Relaxed structures: Pm-3m TbHg(100) on P-4m2 InGaAs2(001) [zincblende (100)]

5 cells of TbHg(100) on 4 of InGaAs2(001), with [02-1] along [010]; the film is strained by −0.1% and −0.1% in the plane and +0.1% along its normal. The learned potential PET-MAD placed the film on the substrate, for up to three pairs of terminations. DFT then relaxed up to 6 Å on each side of the interface, with the rest of the substrate held and the rest of the film rigid, and the same atoms of each slab alone.

The interface (32 As, 16 Ga, 20 Hg, 16 In and 20 Tb atoms), relaxed in r2SCAN+rVV10:
104
Lattice="0 8.2574 0 -8.2574 0 0 0 0 50.4" pbc="T T F"
Ga -6.193 2.06 7.139
Ga -2.064 6.188 7.139
As -2.068 0.227 7.171
As -2.066 3.893 7.172
As -6.197 4.356 7.171
As -6.195 8.022 7.172
In -4.131 4.124 8.859
In -0.003 4.122 8.862
In -4.131 8.251 8.862
In -0.003 8.253 8.859
As -4.124 2.06 10.48
As -0.003 2.058 10.48
As -8.253 6.189 10.48
As -4.132 6.186 10.48
Ga -6.193 2.064 11.834
Ga -2.064 2.064 11.834
Ga -6.193 6.193 11.834
Ga -2.064 6.193 11.834
As -6.193 0 13.196
As -2.064 0 13.196
As -6.193 4.129 13.196
As -2.064 4.129 13.196
In -4.129 0 14.798
In 0 0 14.798
In -4.129 4.129 14.798
In 0 4.129 14.798
As -4.129 2.064 16.4
As 0 2.064 16.4
As -4.129 6.193 16.4
As 0 6.193 16.4
Ga -6.193 2.064 17.762
Ga -2.064 2.064 17.762
Ga -6.193 6.193 17.762
Ga -2.064 6.193 17.762
As -6.193 0 19.125
As -2.064 0 19.125
As -6.193 4.129 19.125
As -2.064 4.129 19.125
In -4.129 0 20.727
In 0 0 20.727
In -4.129 4.129 20.727
In 0 4.129 20.727
As -4.129 2.064 22.329
As 0 2.064 22.329
As -4.129 6.193 22.329
As 0 6.193 22.329
Ga -6.193 2.064 23.691
Ga -2.064 2.064 23.691
Ga -6.193 6.193 23.691
Ga -2.064 6.193 23.691
As -6.322 0.024 24.979
As -2.105 0.003 25.056
As -6.161 4.087 25.057
As -2.028 4.124 25.158
In -4.269 8.115 26.511
In -0.071 0.065 26.693
In -8.177 4.043 26.785
In -4.12 4.208 26.76
As -4.394 1.944 28.241
As -7.342 6.354 28.177
Ga -4.894 6.146 28.329
As -8.163 1.752 28.789
Ga -3.179 7.883 29.052
As -1.785 4.907 29.679
Tb -7.216 4.156 30.03
Tb -5.907 0.467 30.095
Tb -2.41 2.269 30.204
Tb -0.711 7.362 30.359
Tb -4.072 5.603 31.079
Hg -5.011 2.892 32.158
Hg -3.249 0.017 32.255
Hg -6.741 6.407 32.34
Hg -1.29 4.679 32.398
Hg -8.183 1.532 32.454
Tb -5.72 0.523 34.091
Tb -2.445 2.356 34.115
Tb -7.251 3.917 34.141
Tb -0.851 7.289 34.154
Tb -4.043 5.583 34.337
Hg -8.195 1.46 35.988
Hg -4.892 3.111 35.988
Hg -1.589 4.763 35.988
Hg -6.544 6.414 35.988
Hg -3.241 8.066 35.988
Tb -5.718 0.634 37.837
Tb -2.415 2.285 37.837
Tb -7.37 3.937 37.837
Tb -4.066 5.588 37.837
Tb -0.764 7.24 37.837
Hg -8.195 1.465 39.684
Hg -4.892 3.117 39.684
Hg -1.589 4.768 39.684
Hg -6.543 6.42 39.684
Hg -3.24 8.071 39.684
Tb -5.719 0.628 41.565
Tb -2.416 2.279 41.565
Tb -7.37 3.931 41.565
Tb -4.068 5.582 41.565
Tb -0.765 7.234 41.565
Hg -8.199 1.453 43.218
Hg -4.896 3.104 43.218
Hg -1.593 4.755 43.218
Hg -6.548 6.407 43.218
Hg -3.245 8.058 43.218

The strained slab of Pm-3m TbHg(100) alone (20 Hg and 20 Tb atoms), relaxed in r2SCAN+rVV10:
40
Lattice="0 8.2574 0 -8.2574 0 0 0 0 25.92" pbc="T T F"
Tb -5.719 0.638 6.776
Tb -2.416 2.292 6.775
Tb -7.369 3.942 6.775
Tb -4.067 5.595 6.781
Tb -0.766 7.246 6.776
Hg -8.197 1.466 8.258
Hg -4.893 3.115 8.258
Hg -1.588 4.768 8.259
Hg -6.547 6.419 8.259
Hg -3.241 8.074 8.26
Tb -5.72 0.638 10.275
Tb -2.416 2.29 10.275
Tb -7.371 3.94 10.275
Tb -4.068 5.592 10.275
Tb -0.765 7.244 10.275
Hg -8.197 1.463 12.075
Hg -4.894 3.114 12.075
Hg -1.591 4.766 12.075
Hg -6.546 6.417 12.075
Hg -3.243 8.069 12.075
Tb -5.72 0.637 13.925
Tb -2.417 2.289 13.925
Tb -7.372 3.94 13.925
Tb -4.069 5.591 13.925
Tb -0.766 7.243 13.925
Hg -8.197 1.468 15.772
Hg -4.894 3.12 15.772
Hg -1.591 4.771 15.772
Hg -6.546 6.423 15.772
Hg -3.243 8.074 15.772
Tb -5.721 0.631 17.652
Tb -2.418 2.282 17.652
Tb -7.373 3.934 17.652
Tb -4.07 5.585 17.652
Tb -0.767 7.237 17.652
Hg -8.201 1.456 19.305
Hg -4.899 3.107 19.305
Hg -1.596 4.759 19.305
Hg -6.55 6.41 19.305
Hg -3.247 8.062 19.305

The interface (32 As, 16 Ga, 20 Hg, 16 In and 20 Tb atoms), relaxed in r2SCAN+rVV10:
104
Lattice="0 8.2574 0 -8.2574 0 0 0 0 50.4" pbc="T T F"
In 0 0.005 7.091
In -4.129 4.133 7.091
As -4.127 1.664 7.343
As 0.001 2.473 7.341
As -8.255 5.793 7.343
As -4.128 6.602 7.341
Ga -6.194 2.063 8.792
Ga -2.065 2.064 8.792
Ga -6.193 6.193 8.792
Ga -2.065 6.191 8.792
As -6.18 4.128 10.188
As -2.076 4.127 10.19
As -6.205 8.255 10.19
As -2.051 8.256 10.188
In -4.129 0 11.786
In 0 0 11.786
In -4.129 4.129 11.786
In 0 4.129 11.786
As -4.129 2.064 13.388
As 0 2.064 13.388
As -4.129 6.193 13.388
As 0 6.193 13.388
Ga -6.193 2.064 14.751
Ga -2.064 2.064 14.751
Ga -6.193 6.193 14.751
Ga -2.064 6.193 14.751
As -6.193 0 16.114
As -2.064 0 16.114
As -6.193 4.129 16.114
As -2.064 4.129 16.114
In -4.129 0 17.715
In 0 0 17.715
In -4.129 4.129 17.715
In 0 4.129 17.715
As -4.129 2.064 19.317
As 0 2.064 19.317
As -4.129 6.193 19.317
As 0 6.193 19.317
Ga -6.193 2.064 20.68
Ga -2.064 2.064 20.68
Ga -6.193 6.193 20.68
Ga -2.064 6.193 20.68
As -6.193 0 22.043
As -2.064 0 22.043
As -6.193 4.129 22.043
As -2.064 4.129 22.043
In -4.129 0 23.644
In 0 0 23.644
In -4.129 4.129 23.644
In 0 4.129 23.644
As -8.244 2.062 25.133
As -8.219 6.193 25.202
As -4.147 2.086 25.312
As -4.071 6.177 25.351
Ga -1.96 2.035 26.556
Ga -6.314 2.24 26.645
Ga -6.208 6.125 26.657
Ga -1.922 6.161 26.706
As -6.661 0.009 27.807
As -1.438 3.971 28.018
As -1.916 0.05 28.059
In -6.845 4.223 28.387
In -4.401 1.157 28.585
Tb -8.197 1.639 29.62
As -3.682 5.866 29.821
Tb -6.204 6.808 30.21
Tb -1.12 4.996 30.576
Tb -4.568 3.351 30.694
Tb -2.767 0.032 30.88
Hg -0.15 7.605 32.141
Hg -5.554 0.867 32.241
Hg -1.954 2.632 32.273
Hg -6.992 4.252 32.523
Hg -3.721 5.806 32.617
Tb -7.868 1.746 34.113
Tb -1.215 5.108 34.246
Tb -6.199 6.713 34.235
Tb -2.883 0.127 34.309
Tb -4.539 3.301 34.297
Hg -5.369 0.916 36.057
Hg -2.066 2.568 36.057
Hg -7.02 4.219 36.057
Hg -3.717 5.871 36.057
Hg -0.414 7.522 36.057
Tb -2.892 0.091 37.906
Tb -7.846 1.742 37.906
Tb -4.543 3.393 37.906
Tb -1.24 5.045 37.906
Tb -6.195 6.697 37.906
Hg -5.369 0.922 39.754
Hg -2.066 2.573 39.754
Hg -7.02 4.225 39.754
Hg -3.717 5.876 39.754
Hg -0.414 7.528 39.754
Tb -2.893 0.084 41.634
Tb -7.847 1.736 41.634
Tb -4.544 3.387 41.634
Tb -1.241 5.039 41.634
Tb -6.196 6.69 41.634
Hg -5.373 0.909 43.287
Hg -2.07 2.561 43.287
Hg -7.024 4.212 43.287
Hg -3.721 5.864 43.287
Hg -0.418 7.515 43.287
